Relaxed structures: P42/mnm Bi2MgO6(101) on R-3 ZnPtF6(01-12)

1 cell of Bi2MgO6(101) on 2 of ZnPtF6(01-12), with [010] along [2-1-10]; the film is strained by +1.2% and −1.1% in the plane and +0.1% along its normal. The learned potential PET-MAD placed the film on the substrate, for up to three pairs of terminations. DFT then relaxed up to 6 Å on each side of the interface, with the rest of the substrate held and the rest of the film rigid, and the same atoms of each slab alone.

The interface (24 Bi, 60 F, 12 Mg, 72 O, 10 Pt and 10 Zn atoms), relaxed in r2SCAN+rVV10:
188
Lattice="4.8846 0 0 0 10.7705 0 0 0 57.6" pbc="T T F"
F 3.167 4.907 6.565
F 3.167 10.292 6.565
F 0.874 0.302 7.737
F 1.583 2.999 7.717
F 0.874 5.687 7.737
F 1.583 8.384 7.717
Pt 2.44 4.661 8.291
Pt 2.44 10.046 8.291
Zn 0.079 1.945 8.476
Zn 0.079 7.33 8.476
F 3.281 0.951 8.845
F 4.012 3.636 8.82
F 3.281 6.336 8.845
F 4.012 9.021 8.82
F 1.676 4.379 10.112
F 1.676 9.764 10.112
F 0.845 1.685 10.262
F 0.845 7.071 10.262
F 3.326 2.418 11.387
F 4.087 5.148 11.404
F 3.326 7.803 11.387
F 4.087 10.534 11.404
Pt 0.007 1.435 12.005
Zn 2.434 4.13 11.962
Pt 0.007 6.82 12.005
Zn 2.434 9.515 11.962
F 1.589 0.464 12.579
F 0.797 3.119 12.565
F 1.589 5.849 12.579
F 0.797 8.504 12.565
F 4.093 1.187 13.756
F 3.234 3.893 13.824
F 4.093 6.572 13.756
F 3.234 9.278 13.824
F 1.645 1.961 15.015
F 0.853 4.616 15.001
F 1.645 7.346 15.015
F 0.853 10.001 15.001
Zn 0 0.955 15.592
Pt 2.442 3.647 15.592
Zn 0 6.34 15.592
Pt 2.442 9.033 15.592
F 4.031 2.679 16.183
F 3.24 5.334 16.169
F 4.031 8.064 16.183
F 3.24 10.719 16.169
F 0.791 0.723 17.428
F 1.651 3.402 17.36
F 0.791 6.108 17.428
F 1.651 8.787 17.36
F 3.296 1.446 18.604
F 4.087 4.176 18.619
F 3.296 6.831 18.604
F 4.087 9.561 18.619
Zn 2.425 8.56 19.119
Pt 4.883 0.48 19.18
Zn 2.46 3.172 19.229
Pt 4.884 5.855 19.212
F 0.785 2.172 19.728
F 1.581 4.893 19.788
F 0.802 7.53 19.76
F 1.585 10.28 19.751
F 4.096 0.254 20.93
F 3.192 8.119 20.866
F 4.207 5.609 21.041
F 3.102 3.123 21.157
F 0.694 8.967 21.985
F 1.455 1.077 22.088
F 1.653 6.29 22.313
F 0.7 3.618 22.418
Pt 2.311 8.108 22.576
F 2.884 9.915 22.798
Zn 4.817 10.724 22.829
Pt 2.303 2.612 22.885
Zn 0.029 5.322 23.068
F 3.932 7.235 23.341
F 3.898 1.641 23.357
F 3.15 4.23 23.717
F 1.615 8.233 24.356
F 1.493 1.944 24.489
O 4.532 9.919 24.602
O 0.589 5.832 24.941
Mg 4.748 7.798 25.123
O 3.791 1.851 26.179
O 3.126 7.188 26.209
Bi 2.047 5.339 26.319
Bi 4.671 10.762 26.405
O 1.455 3.438 26.632
O 0.561 8.81 26.753
O 3.784 4.793 27.465
O 3.042 10.132 27.535
Bi 4.651 2.898 27.748
Bi 2.211 8.225 27.847
O 0.757 0.986 27.942
O 1.26 6.354 27.949
O 3.15 2.233 29.086
O 3.749 7.596 29.091
Mg 2.23 0.377 29.218
Mg 4.648 5.746 29.21
O 0.637 3.902 29.383
O 1.364 9.286 29.438
O 3.147 5.141 30.494
O 3.734 10.524 30.49
Bi 2.219 3.26 30.652
Bi 4.657 8.647 30.651
O 1.269 1.407 30.753
O 0.723 6.793 30.756
O 3.714 2.627 32
O 3.166 8.012 32.002
Bi 4.664 0.772 32.105
Bi 2.216 6.157 32.103
O 1.256 4.288 32.234
O 0.738 9.674 32.233
O 3.147 0.116 33.412
O 3.729 5.498 33.414
Mg 4.661 3.653 33.543
Mg 2.217 9.037 33.542
O 0.707 1.808 33.67
O 1.29 7.19 33.671
O 3.697 8.402 34.85
O 3.182 3.015 34.85
Bi 2.219 1.145 34.98
Bi 4.657 6.533 34.979
O 0.723 4.678 35.085
O 1.269 10.063 35.081
O 3.714 0.512 36.328
O 3.166 5.897 36.33
Bi 2.216 4.042 36.431
Bi 4.664 9.428 36.434
O 1.256 2.173 36.563
O 0.738 7.559 36.562
O 3.729 3.383 37.742
O 3.147 8.772 37.74
Mg 4.661 1.538 37.872
Mg 2.217 6.922 37.871
O 1.29 5.075 38
O 0.707 10.464 37.998
O 3.182 0.9 39.179
O 3.697 6.287 39.178
Bi 4.657 4.418 39.308
Bi 2.219 9.801 39.309
O 0.723 2.564 39.413
O 1.269 7.948 39.41
O 3.166 3.782 40.659
O 3.714 9.168 40.657
Bi 2.216 1.927 40.76
Bi 4.664 7.313 40.762
O 1.256 0.059 40.892
O 0.738 5.445 40.891
O 3.729 1.269 42.071
O 3.147 6.657 42.069
Mg 2.217 4.807 42.2
Mg 4.661 10.194 42.201
O 1.29 2.96 42.328
O 0.707 8.349 42.327
O 3.697 4.172 43.507
O 3.182 9.556 43.508
Bi 4.657 2.303 43.636
Bi 2.219 7.686 43.638
O 0.723 0.449 43.742
O 1.269 5.834 43.739
O 3.166 1.667 44.987
O 3.714 7.053 44.986
Bi 4.664 5.199 45.091
Bi 2.216 10.583 45.089
O 0.738 3.33 45.219
O 1.256 8.714 45.22
O 3.133 4.561 46.446
O 3.738 9.907 46.36
Mg 2.204 2.728 46.518
Mg 4.657 8.064 46.527
O 1.291 0.89 46.613
O 0.718 6.226 46.687
O 3.668 2.032 47.757
Bi 4.693 0.199 47.873
O 3.235 7.479 47.938
O 0.783 9.122 47.98
Bi 2.22 5.59 48.054
O 1.31 3.692 48.28
O 3.788 4.981 49.324
O 3.348 10.265 49.255
O 0.775 1.248 49.435
Bi 4.465 3.053 49.372
Bi 2.129 8.516 49.408
O 1.342 6.616 49.665
Mg 2.317 0.643 50.5
O 3.34 2.286 50.835
O 1.593 9.578 51.004

The strained slab of P42/mnm Bi2MgO6(101) alone (24 Bi, 12 Mg and 72 O atoms), relaxed in r2SCAN+rVV10:
108
Lattice="4.8846 0 0 0 10.7705 0 0 0 40.32" pbc="T T F"
O 4.054 9.658 7.026
O 0.92 6.162 7.201
Mg 4.78 7.811 7.528
O 3.777 1.842 8.382
O 3.234 7.206 8.602
Bi 4.573 10.716 8.622
O 1.352 3.488 8.723
Bi 2.034 5.407 8.672
O 0.914 8.97 8.787
O 3.758 4.765 9.76
Bi 4.673 2.866 9.98
O 0.799 0.98 10.09
O 3.248 10.105 10.066
Bi 2.259 8.265 10.156
O 1.233 6.429 10.279
O 3.17 2.239 11.356
O 3.729 7.57 11.433
Mg 2.224 0.399 11.502
Mg 4.65 5.731 11.507
O 0.697 3.902 11.596
O 1.301 9.325 11.679
O 3.167 5.131 12.795
O 3.709 10.525 12.824
Bi 2.227 3.263 12.941
Bi 4.665 8.651 12.94
O 1.276 1.411 13.042
O 0.73 6.797 13.045
O 3.722 2.63 14.289
O 3.174 8.015 14.291
Bi 4.671 0.776 14.394
Bi 2.223 6.16 14.392
O 1.263 4.292 14.524
O 0.745 9.677 14.522
O 3.154 0.12 15.701
O 3.737 5.501 15.703
Mg 4.668 3.656 15.833
Mg 2.224 9.04 15.831
O 0.714 1.811 15.959
O 1.298 7.193 15.96
O 3.189 3.018 17.14
O 3.705 8.405 17.139
Bi 2.227 1.149 17.27
Bi 4.665 6.536 17.268
O 0.73 4.682 17.374
O 1.276 10.066 17.371
O 3.722 0.516 18.618
O 3.174 5.9 18.619
Bi 2.223 4.045 18.721
Bi 4.671 9.431 18.723
O 1.263 2.177 18.852
O 0.745 7.563 18.851
O 3.737 3.387 20.032
O 3.154 8.776 20.029
Mg 4.668 1.541 20.161
Mg 2.224 6.925 20.16
O 1.298 5.078 20.289
O 0.714 10.467 20.288
O 3.189 0.904 21.468
O 3.705 6.29 21.468
Bi 4.665 4.421 21.597
Bi 2.227 9.804 21.598
O 0.73 2.567 21.703
O 1.276 7.952 21.699
O 3.174 3.786 22.948
O 3.722 9.171 22.946
Bi 2.223 1.931 23.049
Bi 4.671 7.317 23.052
O 1.263 0.062 23.181
O 0.745 5.448 23.18
O 3.737 1.272 24.36
O 3.154 6.661 24.358
Mg 2.224 4.811 24.489
Mg 4.668 10.197 24.49
O 1.298 2.963 24.618
O 0.714 8.352 24.616
O 3.705 4.176 25.796
O 3.189 9.559 25.797
Bi 4.665 2.307 25.926
Bi 2.227 7.69 25.927
O 0.73 0.452 26.031
O 1.276 5.837 26.028
O 3.174 1.671 27.277
O 3.722 7.057 27.275
Bi 4.671 5.202 27.38
Bi 2.223 10.586 27.378
O 0.745 3.333 27.508
O 1.263 8.718 27.509
O 3.745 9.911 28.649
O 3.14 4.564 28.735
Mg 2.212 2.731 28.807
Mg 4.665 8.068 28.816
O 1.299 0.893 28.902
O 0.725 6.229 28.976
O 3.675 2.036 30.046
Bi 4.701 0.202 30.162
O 3.242 7.482 30.227
Bi 2.227 5.594 30.344
O 0.79 9.125 30.269
O 1.318 3.695 30.569
O 3.355 10.269 31.544
O 3.796 4.985 31.613
O 0.783 1.251 31.724
Bi 4.473 3.056 31.661
Bi 2.137 8.52 31.697
O 1.349 6.62 31.954
Mg 2.324 0.647 32.789
O 3.347 2.289 33.124
O 1.6 9.582 33.293

The interface (24 Bi, 60 F, 12 Mg, 72 O, 10 Pt and 10 Zn atoms), relaxed in r2SCAN+rVV10:
188
Lattice="4.8846 0 0 0 10.7705 0 0 0 57.6" pbc="T T F"
F 3.167 4.907 6.744
F 3.167 10.292 6.744
F 0.874 0.302 7.916
F 1.583 2.999 7.896
F 0.874 5.687 7.916
F 1.583 8.384 7.896
Pt 2.44 4.661 8.47
Pt 2.44 10.046 8.47
Zn 0.079 1.945 8.655
Zn 0.079 7.33 8.655
F 3.281 0.951 9.024
F 4.012 3.636 8.999
F 3.281 6.336 9.024
F 4.012 9.021 8.999
F 1.676 4.379 10.291
F 1.676 9.764 10.291
F 0.845 1.685 10.441
F 0.845 7.071 10.441
F 3.326 2.418 11.566
F 4.087 5.148 11.583
F 3.326 7.803 11.566
F 4.087 10.534 11.583
Zn 2.434 4.13 12.141
Zn 2.434 9.515 12.141
Pt 0.007 1.435 12.184
Pt 0.007 6.82 12.184
F 0.797 3.119 12.744
F 0.797 8.504 12.744
F 1.589 0.464 12.759
F 1.589 5.849 12.759
F 4.093 1.187 13.935
F 4.093 6.572 13.935
F 3.234 3.893 14.003
F 3.234 9.278 14.003
F 1.645 1.961 15.195
F 0.853 4.616 15.18
F 1.645 7.346 15.195
F 0.853 10.001 15.18
Zn 0 0.955 15.771
Pt 2.442 3.647 15.771
Zn 0 6.34 15.771
Pt 2.442 9.033 15.771
F 3.24 5.334 16.348
F 3.24 10.719 16.348
F 4.031 2.679 16.362
F 4.031 8.064 16.362
F 1.651 3.402 17.539
F 1.651 8.787 17.539
F 0.791 0.723 17.607
F 0.791 6.108 17.607
F 3.296 1.446 18.784
F 4.087 4.176 18.798
F 3.296 6.831 18.784
F 4.087 9.561 18.798
Pt 4.884 0.472 19.387
Zn 2.44 3.154 19.361
Pt 4.876 5.859 19.352
Zn 2.446 8.565 19.358
F 0.797 2.152 19.945
F 1.566 4.879 19.937
F 0.803 7.532 19.924
F 1.591 10.279 19.945
F 4.03 5.619 21.083
F 4.161 0.218 21.177
F 3.215 2.906 21.194
F 3.232 8.259 21.19
F 0.812 9.061 22.287
F 1.548 1.047 22.42
F 0.82 3.698 22.379
F 1.521 6.355 22.375
Pt 2.391 2.704 22.947
Zn 4.802 5.368 22.887
Pt 2.333 8.051 22.9
Zn 0.038 10.676 23.207
F 3.123 9.73 23.435
F 3.236 4.383 23.479
F 3.929 1.691 23.562
F 3.841 6.988 23.599
F 1.353 7.826 24.552
F 1.594 2.559 24.692
O 0.502 10.689 25.102
O 1.774 5.141 25.77
Bi 4.876 1.547 26.123
O 4.02 3.282 26.056
O 3.616 8.487 26.074
Bi 2.622 6.832 26.272
O 1.654 1.965 27.293
Mg 2.549 3.873 27.343
O 1.075 7.469 27.484
Mg 4.875 9.202 27.488
O 4.054 0.283 27.577
O 3.558 5.646 27.711
O 1.598 9.869 28.73
O 1.099 4.451 28.786
Bi 2.553 0.959 28.912
O 3.514 2.805 28.979
Bi 0.141 6.325 28.973
O 4.024 8.186 29.054
O 1.038 1.562 30.235
O 1.618 6.959 30.292
Bi 0.111 3.429 30.357
Bi 2.546 8.831 30.365
O 3.496 10.699 30.497
O 4.077 5.301 30.551
O 1.623 4.086 31.671
O 1.04 9.468 31.669
Mg 0.11 0.547 31.8
Mg 2.554 5.932 31.801
O 4.068 2.394 31.929
O 3.484 7.776 31.927
O 1.59 1.182 33.107
O 1.075 6.569 33.108
Bi 2.55 3.051 33.237
Bi 0.113 8.439 33.238
O 3.5 4.906 33.343
O 4.047 10.291 33.339
O 1.059 3.687 34.588
O 1.607 9.072 34.586
Bi 2.557 0.156 34.691
Bi 0.109 5.542 34.689
O 3.516 2.025 34.819
O 4.034 7.411 34.821
O 1.04 0.812 35.998
O 1.623 6.201 36
Mg 0.11 2.662 36.128
Mg 2.554 8.046 36.13
O 4.068 4.509 36.258
O 3.484 9.891 36.256
O 1.59 3.297 37.436
O 1.075 8.684 37.437
Bi 2.55 5.166 37.566
Bi 0.113 10.553 37.566
O 4.047 1.636 37.668
O 3.5 7.02 37.671
O 1.607 0.416 38.915
O 1.059 5.802 38.916
Bi 2.557 2.271 39.02
Bi 0.109 7.657 39.018
O 3.516 4.139 39.148
O 4.034 9.525 39.149
O 1.04 2.927 40.327
O 1.623 8.315 40.329
Mg 0.11 4.777 40.457
Mg 2.554 10.161 40.458
O 3.484 1.235 40.585
O 4.068 6.624 40.586
O 1.075 0.028 41.765
O 1.59 5.412 41.765
Bi 0.113 1.898 41.895
Bi 2.55 7.281 41.894
O 4.047 3.751 41.996
O 3.5 9.135 42
O 1.607 2.531 43.243
O 1.059 7.917 43.245
Bi 2.557 4.386 43.349
Bi 0.109 9.771 43.346
O 4.034 0.87 43.478
O 3.516 6.254 43.477
O 1.04 5.041 44.655
O 1.623 10.43 44.657
Mg 2.554 1.505 44.787
Mg 0.11 6.892 44.786
O 3.484 3.35 44.913
O 4.068 8.739 44.915
O 1.06 2.135 46.072
O 1.606 7.519 46.07
Bi 0.113 3.999 46.224
Bi 2.551 9.383 46.222
O 3.499 0.473 46.296
O 4.048 5.858 46.294
Bi 0.078 1.109 47.624
O 1.538 4.677 47.65
Bi 2.589 6.495 47.625
O 1.126 10.061 47.648
O 3.971 2.961 47.779
O 3.577 8.348 47.779
O 1.461 1.885 48.964
O 1.199 7.268 48.96
O 3.982 0.016 49.153
Mg 2.506 3.641 49.229
O 3.569 5.399 49.153
Mg 0.153 9.025 49.225
Bi 2.467 0.74 50.357
Bi 0.196 6.126 50.356
O 1.258 4.544 50.747
O 1.409 9.923 50.742
O 3.294 2.451 50.833
O 4.247 7.835 50.829

The strained slab of P42/mnm Bi2MgO6(101) alone (24 Bi, 12 Mg and 72 O atoms), relaxed in r2SCAN+rVV10:
108
Lattice="4.8846 0 0 0 10.7705 0 0 0 38.4" pbc="T T F"
O 1.86 4.962 6.658
O 0.855 10.348 6.659
O 3.886 2.891 6.758
O 3.71 8.277 6.758
Bi 0.038 1.291 7.137
Bi 2.675 6.676 7.137
O 1.567 2.009 8.332
Mg 2.635 3.769 8.253
O 1.145 7.393 8.33
Mg 0.078 9.154 8.253
O 3.93 0.153 8.541
O 3.667 5.539 8.542
O 1.159 4.447 9.712
O 1.553 9.832 9.712
Bi 2.536 0.92 9.865
O 3.587 2.74 9.856
Bi 0.177 6.306 9.866
O 4.011 8.126 9.856
O 1.078 1.557 11.197
O 1.637 6.941 11.196
Bi 0.132 3.417 11.263
Bi 2.581 8.802 11.264
O 4.081 5.283 11.428
O 3.517 10.668 11.428
O 1.647 4.064 12.578
O 1.064 9.446 12.576
Mg 0.134 0.525 12.707
Mg 2.578 5.91 12.708
O 4.092 2.372 12.836
O 3.508 7.754 12.834
O 1.614 1.16 14.014
O 1.099 6.547 14.015
Bi 2.575 3.029 14.144
Bi 0.137 8.417 14.145
O 3.524 4.884 14.249
O 4.071 10.27 14.246
O 1.083 3.665 15.495
O 1.632 9.05 15.493
Bi 2.581 0.134 15.598
Bi 0.133 5.52 15.596
O 3.54 2.003 15.726
O 4.058 7.389 15.727
O 1.064 0.79 16.905
O 1.647 6.179 16.907
Mg 0.134 2.64 17.035
Mg 2.578 8.024 17.037
O 4.092 4.487 17.164
O 3.508 9.869 17.163
O 1.614 3.275 18.343
O 1.099 8.662 18.343
Bi 2.575 5.144 18.472
Bi 0.137 10.531 18.473
O 4.071 1.614 18.575
O 3.524 6.998 18.578
O 1.632 0.394 19.821
O 1.083 5.78 19.823
Bi 2.581 2.249 19.927
Bi 0.133 7.635 19.924
O 3.54 4.117 20.055
O 4.058 9.503 20.056
O 1.064 2.905 21.233
O 1.647 8.293 21.235
Mg 0.134 4.755 21.364
Mg 2.578 10.139 21.365
O 3.508 1.213 21.491
O 4.092 6.602 21.493
O 1.099 0.006 22.672
O 1.614 5.39 22.672
Bi 0.137 1.876 22.802
Bi 2.575 7.259 22.801
O 4.071 3.729 22.903
O 3.524 9.113 22.907
O 1.632 2.509 24.15
O 1.083 7.894 24.152
Bi 2.581 4.364 24.255
Bi 0.133 9.749 24.253
O 4.058 0.848 24.385
O 3.54 6.232 24.384
O 1.064 5.019 25.562
O 1.647 10.408 25.564
Mg 2.578 1.483 25.694
Mg 0.134 6.87 25.693
O 3.508 3.328 25.82
O 4.092 8.717 25.822
O 1.084 2.113 26.979
O 1.63 7.497 26.977
Bi 0.137 3.977 27.131
Bi 2.575 9.361 27.129
O 3.523 0.451 27.203
O 4.072 5.836 27.201
Bi 0.102 1.087 28.531
Bi 2.613 6.473 28.532
O 1.562 4.655 28.557
O 1.15 10.039 28.555
O 3.995 2.939 28.686
O 3.601 8.326 28.685
O 1.485 1.863 29.871
O 1.223 7.245 29.866
Mg 2.53 3.619 30.136
O 3.593 5.377 30.059
Mg 0.177 9.003 30.132
O 4.006 10.764 30.06
Bi 2.491 0.718 31.264
Bi 0.22 6.104 31.263
O 1.434 9.901 31.649
O 3.318 2.429 31.74
O 1.282 4.522 31.654
O 4.271 7.813 31.735
